Relaxed structures from a DFT study of atomic N adsorbed on Ir(211)

They can include metastable forms and reference structures, such as a clean host or a free molecule. Learned potentials proposed many of the starting structures, and made any amorphous part.

A slab (Ir72N), relaxed in rev-vdW-DF2 with the first 36 atoms held:
73
Lattice="10.5678 0 0 -2.1136 10.3543 0 0 0 22.5" pbc="T T F"
Ir 9.511 0.863 6
Ir 7.397 2.589 6
Ir 5.284 4.314 6
Ir 3.17 6.04 6
Ir 1.057 7.766 6
Ir -1.057 9.492 6
Ir 3.523 0 6.788
Ir 1.409 1.726 6.788
Ir -0.705 3.451 6.788
Ir 7.75 5.177 6.788
Ir 5.636 6.903 6.788
Ir 3.523 8.629 6.788
Ir 5.988 0.863 7.575
Ir 3.875 2.589 7.575
Ir 1.761 4.314 7.575
Ir -0.352 6.04 7.575
Ir 8.102 7.766 7.575
Ir 5.988 9.492 7.575
Ir 0 0 8.363
Ir 8.454 1.726 8.363
Ir 6.341 3.451 8.363
Ir 4.227 5.177 8.363
Ir 2.114 6.903 8.363
Ir 0 8.629 8.363
Ir 2.466 0.863 9.151
Ir 0.352 2.589 9.151
Ir 8.806 4.314 9.151
Ir 6.693 6.04 9.151
Ir 4.579 7.766 9.151
Ir 2.466 9.492 9.151
Ir 7.045 0 9.938
Ir 4.932 1.726 9.938
Ir 2.818 3.451 9.938
Ir 0.705 5.177 9.938
Ir -1.409 6.903 9.938
Ir 7.045 8.629 9.938
Ir 9.497 0.846 10.717
Ir 7.38 2.569 10.717
Ir 5.267 4.298 10.714
Ir 3.164 6.032 10.71
Ir 1.044 7.747 10.714
Ir -1.073 9.47 10.717
Ir 7.725 5.152 11.443
Ir 1.389 10.325 11.443
Ir 1.387 1.709 11.475
Ir 9.852 3.426 11.475
Ir 5.616 6.88 11.455
Ir 3.504 8.604 11.455
Ir 1.778 4.335 12.225
Ir 5.995 0.868 12.256
Ir 3.855 2.599 12.266
Ir -0.338 6.023 12.266
Ir 8.106 7.774 12.256
Ir 5.989 9.492 12.252
Ir 6.33 3.451 13.131
Ir 4.222 5.182 13.146
Ir 2.119 6.899 13.146
Ir 0.001 8.618 13.131
Ir 8.449 1.727 13.162
Ir -2.111 10.349 13.162
Ir 2.478 0.792 13.76
Ir 0.29 2.513 13.831
Ir 8.735 4.312 13.76
Ir 6.68 6.034 13.776
Ir 4.573 7.758 13.78
Ir 2.462 9.478 13.776
Ir 4.877 1.646 14.503
Ir 9.092 6.833 14.503
Ir 6.991 8.562 14.499
Ir 4.877 10.288 14.499
Ir 2.881 3.391 14.56
Ir 0.632 5.228 14.56
N 1.124 3.534 15.323

A slab (Ir72N), relaxed in rev-vdW-DF2 with the first 36 atoms held:
73
Lattice="10.5678 0 0 -2.1136 10.3543 0 0 0 22.5" pbc="T T F"
Ir 9.511 0.863 6
Ir 7.397 2.589 6
Ir 5.284 4.314 6
Ir 3.17 6.04 6
Ir 1.057 7.766 6
Ir -1.057 9.492 6
Ir 3.523 0 6.788
Ir 1.409 1.726 6.788
Ir -0.705 3.451 6.788
Ir 7.75 5.177 6.788
Ir 5.636 6.903 6.788
Ir 3.523 8.629 6.788
Ir 5.988 0.863 7.575
Ir 3.875 2.589 7.575
Ir 1.761 4.314 7.575
Ir -0.352 6.04 7.575
Ir 8.102 7.766 7.575
Ir 5.988 9.492 7.575
Ir 0 0 8.363
Ir 8.454 1.726 8.363
Ir 6.341 3.451 8.363
Ir 4.227 5.177 8.363
Ir 2.114 6.903 8.363
Ir 0 8.629 8.363
Ir 2.466 0.863 9.151
Ir 0.352 2.589 9.151
Ir 8.806 4.314 9.151
Ir 6.693 6.04 9.151
Ir 4.579 7.766 9.151
Ir 2.466 9.492 9.151
Ir 7.045 0 9.938
Ir 4.932 1.726 9.938
Ir 2.818 3.451 9.938
Ir 0.705 5.177 9.938
Ir -1.409 6.903 9.938
Ir 7.045 8.629 9.938
Ir 9.496 0.843 10.716
Ir 7.383 2.571 10.719
Ir 5.267 4.296 10.716
Ir 3.159 6.016 10.71
Ir 1.042 7.747 10.719
Ir -1.078 9.475 10.71
Ir 1.389 1.704 11.455
Ir 9.846 3.431 11.459
Ir 7.733 5.156 11.459
Ir 5.62 6.879 11.455
Ir 3.502 8.6 11.46
Ir 1.385 10.328 11.46
Ir -0.347 6.046 12.25
Ir 5.994 0.87 12.254
Ir 3.884 2.6 12.259
Ir 1.751 4.333 12.282
Ir 8.123 7.759 12.282
Ir 5.998 9.502 12.259
Ir 0.004 0.002 13.134
Ir 4.228 5.182 13.134
Ir 2.122 6.906 13.111
Ir 0.001 8.637 13.111
Ir 8.463 1.728 13.157
Ir 6.342 3.46 13.157
Ir 2.467 0.853 13.779
Ir 0.341 2.573 13.769
Ir 8.775 4.275 13.758
Ir 6.68 6.026 13.769
Ir 4.57 7.764 13.779
Ir 2.466 9.491 13.782
Ir 4.877 1.661 14.5
Ir 2.756 3.376 14.501
Ir 6.984 8.553 14.501
Ir 4.879 10.287 14.5
Ir 0.757 5.096 14.625
Ir 9.069 6.938 14.625
N -0.209 6.215 15.715
